Relaxed structures: amorphous Si22Ge15Se39Te24

A learned potential made each cell by melting and quenching, and DFT then relaxed it at 0 K.

A cell of the glass, with its volume free (15 Ge, 39 Se, 22 Si and 24 Te atoms), relaxed in r2SCAN+rVV10:
100
Lattice="14.7593 0 0 0 14.7593 0 0 0 14.7593" pbc="T T T"
Se 2.906 1.999 0.046
Se 14.626 4.226 0.058
Se 0.87 7.536 0.158
Te 4.68 8.254 0.176
Si 12.8 13.659 0.423
Te 8.592 6.927 1.234
Te 12.343 7.924 1.158
Si 2.44 8.758 1.271
Se 1.673 10.906 1.365
Si 0.959 5.667 1.459
Se 4.1 13.789 1.767
Se 3.104 5.086 1.924
Se 11.723 3.713 2.319
Ge 12.14 10.823 2.289
Se 6.97 11.273 2.32
Te 7.854 0.171 2.834
Si 10.388 7.856 2.792
Te 13.398 13.297 2.796
Se 0.262 1.98 2.925
Ge 9.192 12.302 2.865
Si 5.995 13.233 2.877
Se 14.674 5.765 3.486
Se 2.337 8.26 3.503
Si 0.983 10.163 3.477
Si 13.709 3.68 3.613
Se 13.622 9.498 3.832
Te 7.879 3.949 3.907
Se 10.13 9.811 3.892
Si 10.36 4.461 4.005
Ge 3.331 14.549 3.961
Ge 4.178 10.867 4.157
Te 4.356 2.189 4.303
Ge 6.339 7.663 4.61
Te 10.91 0.728 4.663
Se 10.766 6.601 4.681
Ge 0.907 0.595 4.918
Se 5.166 13.119 5.046
Se 4.353 6.114 5.298
Te 1.807 11.502 5.395
Se 8.705 12.387 5.508
Ge 8.36 0.199 5.578
Si 11.064 3.038 5.678
Se 13.254 3.719 5.901
Se 5.405 9.537 6.017
Ge 13.298 0.274 6.101
Te 2.464 2.335 6.318
Ge 7.89 4.257 6.528
Ge 3.313 8.125 6.608
Te 12.887 12.465 6.664
Te 7.653 6.894 6.995
Si 10.424 12.217 7.064
Si 5.331 5.828 7.36
Se 5.855 3.631 7.606
Te 9.803 3.11 7.84
Te 10.634 9.794 7.904
Se 6.067 14.251 8.376
Te 13.722 1.527 8.523
Se 9.792 13.937 8.466
Se 4.048 6.928 8.785
Te 3.919 10.886 8.825
Se 14.708 9.733 8.929
Se 2.552 14.574 9.064
Te 10.68 6.506 9.402
Si 4.373 13.276 9.546
Si 7.841 13.344 9.555
Te 7.343 10.907 9.945
Ge 1.682 10.876 10.094
Te 14.695 5.994 10.35
Ge 9.828 10.268 10.35
Te 13.593 14.358 10.502
Ge 1.28 13.285 10.614
Se 8.05 3.663 10.725
Si 0.016 8.471 10.832
Se 10.988 12.182 11.131
Si 9.078 5.475 11.153
Si 12.393 6.539 11.198
Se 8.192 14.659 11.396
Se 4.832 2.073 11.47
Se 0.717 2.619 11.745
Se 4.873 13.031 11.768
Te 7.469 7.281 11.943
Se 1.78 9.378 11.962
Si 6.042 0.226 12.079
Se 12.841 8.618 12.086
Ge 9.492 8.827 12.413
Si 0.04 0.616 12.62
Se 2.965 5.248 12.8
Te 11.096 5.087 12.92
Se 1.669 13.828 12.907
Si 10.919 11.897 13.386
Si 1.693 3.529 13.62
Si 4.926 2.336 13.75
Te 13.371 11.536 13.924
Se 9.165 10.586 14.024
Ge 10.475 7.348 14.222
Se 6.339 0.619 14.291
Se 13.603 0.972 14.487
Se 10.544 13.794 14.605
Te 6.196 4.335 14.653
Si 4.121 5.765 14.751

A cell of the glass, with its volume free (15 Ge, 39 Se, 22 Si and 24 Te atoms), relaxed in r2SCAN+rVV10:
100
Lattice="14.8562 0 0 0 14.8562 0 0 0 14.8562" pbc="T T T"
Te 1.099 12.51 0.266
Se 5.183 0.285 0.607
Te 6.729 9.408 0.765
Si 3.978 2.199 0.869
Se 1.712 2.016 1.017
Si 1.268 6.798 1.17
Se 0.311 8.856 1.54
Si 10.127 13.967 1.629
Se 12.387 13.854 1.731
Si 10.098 2.75 1.823
Se 3.462 6.509 1.803
Se 9.277 11.839 1.907
Se 12.329 2.639 2.013
Te 14.474 5.256 2.222
Te 6.878 5.655 2.22
Te 10.551 7.016 2.235
Ge 7.965 7.956 2.516
Se 4.931 3.107 2.771
Ge 1.353 3.474 2.872
Ge 9.222 4.746 2.937
Te 8.903 0.883 3.038
Si 3.372 4.724 3.264
Te 2.287 11.738 4.027
Si 8.459 11.831 3.998
Se 6.389 12.775 4.091
Se 1.26 7.753 4.594
Ge 8.161 9.488 4.573
Te 3.272 0.546 4.761
Ge 1.154 1.994 4.818
Si 10.701 6.884 4.831
Te 14.064 0.258 5.025
Se 9.378 5.111 5.32
Si 1.211 9.962 5.367
Se 12.69 6.014 5.475
Te 3.733 5.724 5.616
Te 13.524 10.071 5.565
Te 10.12 12.874 5.593
Se 10.171 8.851 5.784
Si 14.205 7.683 5.889
Ge 1.839 13.521 6.043
Te 6.285 9.559 6.381
Ge 6.305 12.169 6.426
Se 7.147 0.949 6.607
Se 5.886 4.651 6.648
Te 0.55 3.559 6.84
Ge 8.184 13.672 7.114
Ge 13.835 1.511 7.305
Te 11.239 1.666 7.297
Se 2.22 10.08 7.426
Te 4.257 13.087 7.755
Se 0.03 7.004 7.978
Ge 5.562 0.527 8.346
Te 3.551 2.172 8.632
Si 4.874 4.318 8.691
Si 0.66 9.042 8.716
Se 12.762 4.615 9.015
Se 14.824 0.191 9.073
Se 3.693 6.217 9.322
Se 13.658 10.25 9.279
Si 11.406 2.868 9.494
Te 9.195 13.87 9.468
Se 10.739 7.465 9.716
Se 7.006 7.887 9.693
Ge 6.86 14.548 10.313
Se 9.644 3.957 10.421
Se 6.275 4.275 10.511
Se 5.362 10.758 10.525
Si 11.401 5.477 10.624
Si 5.544 6.428 10.685
Se 1.739 8.821 10.704
Si 14.362 1.497 10.923
Si 8.944 8.018 10.982
Te 0.682 3.679 11.138
Se 12.077 1.479 11.195
Si 0.062 10.309 11.18
Se 0.972 12.401 11.151
Te 9.348 10.443 11.343
Ge 5.524 12.912 11.526
Te 3.553 14.515 11.999
Si 6.968 10.369 12.134
Te 7.416 1.32 12.209
Se 12.305 5.905 12.628
Se 4.906 7.105 12.795
Se 0.381 0.667 12.888
Se 12.552 13.019 12.853
Se 8.649 6.936 12.99
Si 14.79 13.278 12.97
Se 13.784 9.716 13.053
Si 5.171 1.111 13.299
Si 6.81 8.295 13.317
Ge 14.16 4.403 13.407
Se 6.613 12.167 13.523
Se 4.404 3.23 13.723
Se 1.344 6.842 13.72
Te 2.749 10.644 13.983
Si 0.804 9.045 14.178
Ge 12.335 2.593 14.335
Te 9.772 3.425 14.308
Se 9.644 14.344 14.322
Ge 12.014 14.834 14.353

A cell of the glass, with its volume free (15 Ge, 39 Se, 22 Si and 24 Te atoms), relaxed in r2SCAN+rVV10:
100
Lattice="14.6961 0 0 0 14.6961 0 0 0 14.6961" pbc="T T T"
Se 8.827 6.747 0.034
Te 7.093 3.051 0.089
Si 3.85 6.718 0.101
Se 2.399 8.483 0.276
Se 13.536 6.996 0.48
Se 10.893 3.942 0.58
Te 2.253 4.788 0.606
Te 13.93 14.041 0.644
Ge 4.407 13.809 0.699
Si 8.832 4.656 1.052
Se 9.905 11.812 1.095
Si 0.987 6.935 1.208
Si 7.194 7.906 1.199
Ge 8.101 13.247 1.817
Te 5.439 6.27 1.986
Te 2.421 11.735 2.216
Te 14.158 3.445 2.272
Se 9.237 0.571 2.501
Si 14.363 0.997 2.566
Se 5.167 0.301 2.694
Si 13.25 7.515 2.718
Se 8.19 9.188 2.767
Se 12.565 9.656 2.811
Ge 11.55 3.523 2.956
Se 1.786 0.778 3.418
Se 0.742 7.21 3.44
Te 8.31 4.962 3.543
Ge 6.184 13.047 3.543
Se 4.228 3.265 4
Si 4.201 11.646 3.986
Si 1.607 13.295 4.042
Te 11.757 6.056 4.092
Se 4.602 9.418 4.164
Te 12.813 0.377 4.439
Ge 8.094 1.207 4.488
Ge 6.583 3.19 4.605
Ge 9.079 7.701 4.581
Te 13.964 12.584 4.639
Ge 11.16 9.376 4.804
Te 10.424 11.85 5.569
Se 3.17 12.798 5.675
Te 0.544 3.693 5.772
Te 7.077 13.973 5.807
Si 3.039 3.844 5.903
Se 3.663 6.079 5.919
Te 10.086 2.144 5.963
Se 6.895 7.42 6.234
Si 5.592 9.146 6.187
Se 12.664 9.089 6.784
Te 6.54 3.667 7.168
Se 6.363 11.065 7.212
Si 11.162 10.566 7.594
Se 0.234 0.324 7.723
Se 3.416 2.429 7.674
Se 3.672 9.155 7.705
Si 1.128 2.46 7.852
Si 2.867 6.876 7.889
Si 8.702 2.648 7.971
Se 9.233 9.447 8.121
Se 0.634 7.135 8.203
Se 11.108 5.799 8.332
Si 5.202 10.403 9.067
Se 8.768 0.723 9.223
Si 9.486 4.488 9.274
Se 11.874 11.964 9.264
Ge 9.964 7.631 9.427
Se 3.461 5.615 9.637
Se 0.207 3.526 9.678
Te 7.711 6.249 9.712
Se 0.813 11.889 9.682
Si 0.598 14.215 9.842
Si 1.147 5.625 9.859
Se 4.493 12.406 9.866
Se 2.558 0.51 10.527
Se 6.552 9.317 10.542
Te 5.99 3.187 10.84
Si 2.646 11.669 11.013
Se 13.479 0.034 11.108
Ge 8.132 1.845 11.23
Si 11.137 10.997 11.221
Se 2.793 9.42 11.429
Te 11.305 8.487 11.459
Te 10.052 3.653 11.63
Se 0.487 6.258 11.896
Se 9.191 12.016 11.954
Ge 7.48 4.995 12.373
Ge 5.003 8.972 12.362
Ge 1.528 4.046 12.574
Si 2.173 0.101 12.736
Se 4.789 6.591 12.694
Se 2.36 12.521 13.114
Ge 14.591 0.692 13.162
Te 12.606 11.572 13.194
Te 13.849 3.131 13.268
Ge 8.358 1.003 13.555
Si 10.433 12.74 13.771
Se 10.65 0.371 13.918
Te 6.926 13.602 14.108
Te 3.669 1.402 14.2
Te 6.153 9.867 14.576

A cell of the glass, with its volume free (15 Ge, 39 Se, 22 Si and 24 Te atoms), relaxed in r2SCAN+rVV10:
100
Lattice="14.7686 0 0 0 14.7686 0 0 0 14.7686" pbc="T T T"
Se 11.174 1.397 0.136
Se 8.695 3.99 0.146
Te 8.865 12.444 0.058
Ge 5.224 9.863 0.164
Si 10.959 3.643 0.338
Si 2.991 13.122 0.364
Te 3.3 5.326 0.584
Se 3.033 10.937 0.842
Ge 6.436 12.02 0.81
Se 6.018 1.803 1.308
Te 10.253 7.504 1.398
Te 0.947 4.268 1.532
Se 12.629 12.366 1.731
Se 2.796 14.681 2.011
Si 11.912 1.717 2.288
Se 14.075 1.019 2.48
Se 11.702 3.978 2.474
Si 4.945 0.306 2.675
Te 6.864 8.994 2.988
Se 0.393 9.811 2.976
Te 6.287 13.012 3.215
Si 8.581 7.172 3.283
Si 12.933 14.009 3.318
Se 7.806 5.01 3.417
Si 13.475 11.234 3.489
Si 0.61 5.448 3.797
Se 13.372 6.573 3.766
Te 10.757 0.296 4.001
Te 2.654 6.903 4.114
Si 13.922 8.633 4.483
Se 11.982 9.832 4.522
Te 4.712 1.721 4.751
Se 14.104 12.913 4.91
Se 2.925 11.455 5.052
Te 0.466 3.512 5.335
Se 9.727 7.39 5.265
Te 2.429 0.507 5.629
Ge 8.775 5.229 5.572
Te 6.203 9.061 5.709
Se 10.345 3.474 5.925
Si 2.051 7.943 6.321
Ge 3.774 9.646 6.338
Se 14.728 8.799 6.624
Si 3.339 13.128 6.556
Te 8.609 11.704 6.909
Se 5.479 13.568 7.038
Te 6.693 5.232 7.07
Se 12.811 5.823 7.566
Si 11.338 4.124 7.889
Ge 0.05 4.338 7.875
Se 11.825 13.622 7.922
Se 1.583 12.661 7.979
Te 2.384 6.094 8.133
Te 8.643 1.313 8.561
Te 4.678 9.876 8.721
Ge 6.494 12.007 8.657
Si 10.306 12.046 8.69
Se 12.468 2.345 8.832
Se 8.464 8.677 8.922
Ge 7.857 6.327 9.066
Se 11.792 10.234 9.067
Si 10.951 0.584 9.172
Se 1.705 1.644 9.427
Te 5.402 2.694 9.442
Si 9.872 5.083 9.501
Si 1.715 14.132 9.686
Si 10.367 8.841 10.162
Ge 7.142 14.456 10.154
Se 14.707 8.423 10.307
Se 11.339 6.663 10.529
Si 1.616 6.874 10.469
Si 3.642 1.413 10.62
Se 6.064 6.245 10.597
Ge 9.167 13.004 10.635
Se 14.517 13.613 10.709
Se 3.719 13.878 10.74
Se 9.292 3.821 11.32
Se 1.027 4.975 11.627
Te 11.028 14.604 11.598
Ge 6.373 3.637 11.82
Se 3.331 7.62 11.802
Se 2.193 10.864 11.906
Ge 7.487 7.82 12.019
Te 6.164 10.282 12.178
Si 0.391 9.498 12.321
Si 0.605 12.405 12.42
Ge 8.594 11.401 12.461
Te 7.71 1.04 12.597
Ge 10.135 5.758 12.587
Te 10.315 9.425 12.628
Te 3.543 2.44 12.949
Se 13.607 11.051 12.956
Ge 1.986 6.384 13.375
Se 12.133 4.905 13.627
Ge 5.516 0.994 13.901
Se 4.992 13.381 13.945
Se 1.209 13.956 13.973
Se 6.694 6.952 14.271
Te 0.241 8.008 14.329
Si 8.781 6.244 14.575

A cell of the glass, with its volume free (15 Ge, 39 Se, 22 Si and 24 Te atoms), relaxed in r2SCAN+rVV10:
100
Lattice="14.8594 0 0 0 14.8594 0 0 0 14.8594" pbc="T T T"
Se 8.035 8.995 0.338
Se 11.622 8.033 0.436
Si 12.294 10.201 0.454
Se 6.375 12.438 0.494
Si 4.28 13.306 0.474
Se 8.951 5.227 0.737
Te 0.849 6.57 0.806
Te 9.718 14.717 0.848
Se 4.308 7.754 1.114
Se 14.437 10.649 1.116
Si 7.71 3.374 1.238
Se 3.968 0.524 1.372
Se 5.496 3.803 1.361
Si 9.905 8.984 1.647
Te 3.092 11.516 1.938
Ge 6.3 8.738 1.979
Se 10.843 11.07 1.997
Ge 5.717 11.096 2.381
Si 10.047 1.231 2.968
Se 12.158 2.081 3.234
Se 8.423 2.812 3.34
Si 0.951 6.861 3.328
Te 6.716 14.598 3.495
Se 9.732 7.915 3.647
Te 2.396 4.862 3.771
Se 13.571 6.847 3.79
Ge 7.389 7.574 3.957
Se 1.506 0.248 4.068
Te 13.079 13.138 4.289
Te 1.982 8.837 4.508
Te 6.847 12.031 4.477
Ge 4.265 6.667 4.558
Te 6.643 5.271 4.7
Se 9.875 14.8 4.845
Si 12.092 0.51 4.921
Ge 14.573 10.354 4.874
Se 4.308 2.423 4.972
Si 0.346 13.703 5.448
Si 5.687 0.699 5.589
Si 2.842 0.894 5.794
Si 13.478 6.858 6.1
Se 1.374 11.818 6.089
Se 11.371 5.87 6.191
Te 6.881 9.006 6.175
Te 10.316 11.178 6.329
Se 4.244 14.055 6.498
Se 0.232 5.618 7.031
Se 3.775 6.263 6.986
Se 7.093 1.702 7.091
Te 13.63 9.149 7.127
Te 12.69 1.482 7.164
Ge 1.579 7.702 7.348
Si 14.817 0.168 7.354
Ge 9.259 9.124 7.476
Se 1.676 1.685 7.585
Si 10.424 7.011 7.895
Se 7.295 12.919 7.924
Ge 5.093 7.972 8.073
Te 4.065 10.276 8.472
Te 11.071 12.423 8.717
Si 7.026 0.177 8.755
Se 8.855 5.629 8.834
Se 14.838 13.375 8.99
Si 8.693 12.007 9.501
Se 11.854 7.36 9.641
Se 8.349 9.74 9.6
Se 11.535 3.557 10.032
Se 5.264 0.023 10.229
Se 8.594 1.066 10.162
Te 5.766 6.804 10.284
Si 10.59 5.566 10.365
Te 3.053 6.976 10.717
Ge 2.606 9.671 10.708
Se 14.836 1.737 10.77
Si 14.13 14.359 10.911
Te 11.684 14.475 11.449
Ge 13.436 11.002 11.459
Si 7.144 14.816 11.537
Te 8.107 12.506 11.923
Ge 12.789 2.902 12.073
Te 14.722 4.949 12.3
Te 14.68 8.761 12.32
Se 10.075 6.33 12.442
Se 0.041 12.904 12.538
Te 3.461 2.597 12.612
Se 6.686 4.579 12.561
Si 0.947 2.799 12.679
Te 4.483 10.287 12.703
Se 9.773 2.669 13.03
Se 11.661 11.199 13.321
Se 3.34 13.602 13.287
Si 8.78 4.719 13.39
Se 6.529 0.791 13.578
Ge 12.681 13.538 13.844
Ge 4.801 4.954 14.163
Si 2.813 0.762 14.276
Si 8.416 1.679 14.564
Te 0.407 1.402 14.726
Ge 0.765 8.966 14.701
Ge 3.2 9.607 14.788

A cell of the glass, with its volume free (15 Ge, 39 Se, 22 Si and 24 Te atoms), relaxed in r2SCAN+rVV10:
100
Lattice="14.9096 0 0 0 14.9096 0 0 0 14.9096" pbc="T T T"
Se 2.542 4.23 0.046
Si 8.333 6.331 0.027
Se 12.652 8.578 0.163
Se 11.773 1.258 0.573
Te 6.247 5.155 0.797
Si 13.759 10.451 0.892
Se 6.121 13.412 0.928
Si 10.919 9.762 1.064
Ge 10.486 6.362 1.217
Se 6.179 9.461 1.363
Ge 8.276 14.404 1.68
Se 12.01 11.64 1.761
Te 2.899 14.586 1.914
Te 0.913 9.666 2.128
Te 10.278 4.345 2.865
Te 9.804 8.405 2.851
Si 4.979 13.522 2.881
Se 14.325 0.095 3.084
Te 8.696 12.071 3.138
Se 4.371 11.538 3.885
Si 1.536 0.016 3.958
Te 13.561 6.933 3.975
Se 10.966 0.536 4.246
Te 6.03 0.318 4.411
Te 0.356 4.764 4.399
Te 4.393 5.811 4.651
Ge 11.482 5.531 4.808
Ge 10.129 13.271 4.88
Si 13.002 14.67 4.918
Se 2.08 1.94 5.153
Te 12.453 12.282 5.545
Si 2.108 6.15 5.672
Se 1.703 13.473 5.73
Te 1.629 8.58 5.763
Te 7.313 9.498 5.948
Ge 5.672 11.482 5.902
Ge 13.883 8.743 6.126
Te 9.726 6.773 6.321
Si 6.677 13.668 6.254
Se 12.168 3.893 6.383
Se 8.644 2.976 6.593
Si 1.082 0.559 6.699
Se 13.748 0.846 6.818
Se 8.874 13.616 6.868
Si 4.596 4.894 6.976
Se 5.024 2.663 7.149
Si 10.183 4.481 7.365
Se 2.5 5.286 7.782
Te 4.081 11.044 7.993
Si 6.958 3.449 8.065
Se 6.381 5.688 8.199
Te 14.835 11.198 8.238
Se 5.79 14.52 8.181
Se 13.534 7.442 8.27
Te 10.888 10.451 8.388
Ge 6.871 9.153 8.616
Se 1.862 1.084 8.761
Te 10.911 0.928 8.871
Si 13.13 9.504 9.087
Te 9.489 8.233 9.215
Si 5.639 12.546 9.307
Se 7.684 11.484 9.39
Se 10.236 4.777 9.597
Se 7.224 2.437 10.051
Ge 0.3 0.033 10.287
Ge 9.584 2.58 10.465
Si 0.586 10.706 10.613
Ge 12.703 0.497 10.7
Se 2.37 9.267 11.075
Te 1.618 12.909 11.321
Se 13.514 9.813 11.357
Se 1.214 3.832 11.74
Te 5.305 13.135 11.683
Se 12.744 2.607 11.911
Se 4.899 4.733 11.937
Ge 7.621 11.773 11.987
Ge 1.216 1.305 12.252
Te 12.032 13.525 12.282
Te 8.452 5.723 12.481
Te 6.362 9.23 12.457
Se 3.591 1.29 12.636
Si 3.266 3.519 12.875
Ge 9.726 2.714 13.015
Se 0.131 7 13.177
Si 1.848 8.541 13.219
Si 6.646 4.185 13.385
Ge 10.477 0.343 13.545
Se 7.305 2.047 13.516
Si 0.689 4.883 13.809
Si 13.294 2.157 14.11
Se 14.718 11.763 14.183
Se 0.222 0.849 14.334
Se 3.598 7.603 14.337
Se 9.492 10.244 14.258
Si 4.802 9.555 14.477
Se 3.517 11.431 14.53
Se 9.187 13.512 14.454
Ge 7.779 8.662 14.668
Si 1.511 10.336 14.685
Se 13.647 4.327 14.827
